Relaxed surfaces of Bi2O3 (Pccn)

Miller indices refer to the conventional cell with roughly a = 5.0 Å, b = 12.7 Å, c = 5.6 Å. A slab's termination, or an adsorbate's site, needn't be the most stable one. Unless it was free, the lattice is the bulk crystal's, which may come from another functional.

A (211) slab (40 Bi and 60 O atoms), relaxed in r2SCAN:
100
Lattice="12.3185 0 0 -5.0963 12.8998 0 0 0 28.0699" pbc="T T F"
O -0.667 2.061 7.833
Bi 0.696 4.101 7.851
O 2.047 5.709 8.369
O -0.874 5.248 8.612
O 2.735 8.878 8.599
O 1.058 11.569 8.565
Bi 9.653 1.39 8.721
Bi 1.152 7.515 8.717
Bi 0.675 1.046 9.129
Bi -0.761 10.791 9.393
Bi 7.163 4.582 9.493
O 9.317 3.23 9.642
O 1.167 3.042 9.666
Bi 2.525 10.659 9.662
O 11.143 0.697 10.095
O 8.263 0.549 10.267
O 8.698 5.737 10.365
Bi -1.706 4.837 10.459
O 5.75 5.768 10.519
O 0.747 9.948 10.678
O -1.167 12.376 10.672
O -1.454 7.178 10.848
O 1.452 7.23 10.787
Bi 8.934 8.198 10.931
O 6.755 3.229 11.022
O -4.101 12.386 11.046
Bi 4.666 1.836 11.151
O -1.945 9.814 11.193
Bi 6.325 11.461 11.527
Bi 2.166 5.001 11.787
Bi 8.109 1.694 11.943
Bi 0.023 8.106 12.042
Bi -2.515 11.745 12.233
O 4.168 3.611 12.291
O 7.786 10.013 12.271
O 6.117 1.088 12.481
Bi 5.593 5.308 12.515
O 3.131 1.139 12.561
O 3.629 6.17 12.811
O 0.493 6.062 12.922
O 8.83 7.625 12.935
O 5.801 7.663 12.973
Bi 3.847 8.59 13.119
O 6.229 12.673 13.213
O 3.167 12.651 13.276
O 5.247 10.235 13.443
Bi -0.422 2.146 13.475
O 1.622 3.763 13.508
Bi 1.21 11.834 13.788
Bi 7.289 8.744 13.957
Bi 9.281 5.415 14.113
Bi 3.041 2.325 14.281
O -0.995 3.925 14.627
O 2.63 10.397 14.561
Bi 4.673 12.014 14.595
O 1.084 1.509 14.794
O 10.341 1.487 14.856
Bi 0.405 5.569 14.951
O -1.55 6.497 15.097
O 7.74 6.535 15.135
O 3.759 8.097 15.148
O 0.623 7.99 15.259
O 6.217 0.121 15.509
O 3.231 0.172 15.589
Bi -1.342 8.852 15.555
Bi 6.766 2.415 15.837
O 8.784 4.146 15.799
O 0.084 10.549 15.779
Bi 4.228 6.054 16.028
Bi -3.857 12.466 16.127
Bi 2.086 9.158 16.283
Bi 10.245 2.699 16.543
O 6.196 4.346 16.877
Bi -0.414 12.324 16.919
O 8.352 1.773 17.024
O -2.503 10.93 17.048
Bi 7.636 5.962 17.139
O 5.705 6.982 17.222
O 2.8 6.93 17.282
O 5.419 1.784 17.398
O 3.504 4.212 17.392
O -1.499 8.391 17.551
Bi 5.958 9.322 17.611
O 7.872 8.423 17.705
O 1.085 0.711 17.803
O 10.524 0.563 17.975
Bi 1.727 3.5 18.408
O 7.253 10.93 18.428
O 3.085 11.117 18.404
Bi -2.911 9.578 18.577
Bi 5.012 3.368 18.677
Bi 8.673 0.213 18.94
Bi 6.917 12.769 19.349
Bi 3.1 6.645 19.353
O 3.194 2.59 19.505
O 1.516 5.281 19.471
O 5.126 8.911 19.458
O 2.204 8.451 19.701
Bi 3.556 10.058 20.219
O 4.918 12.099 20.237
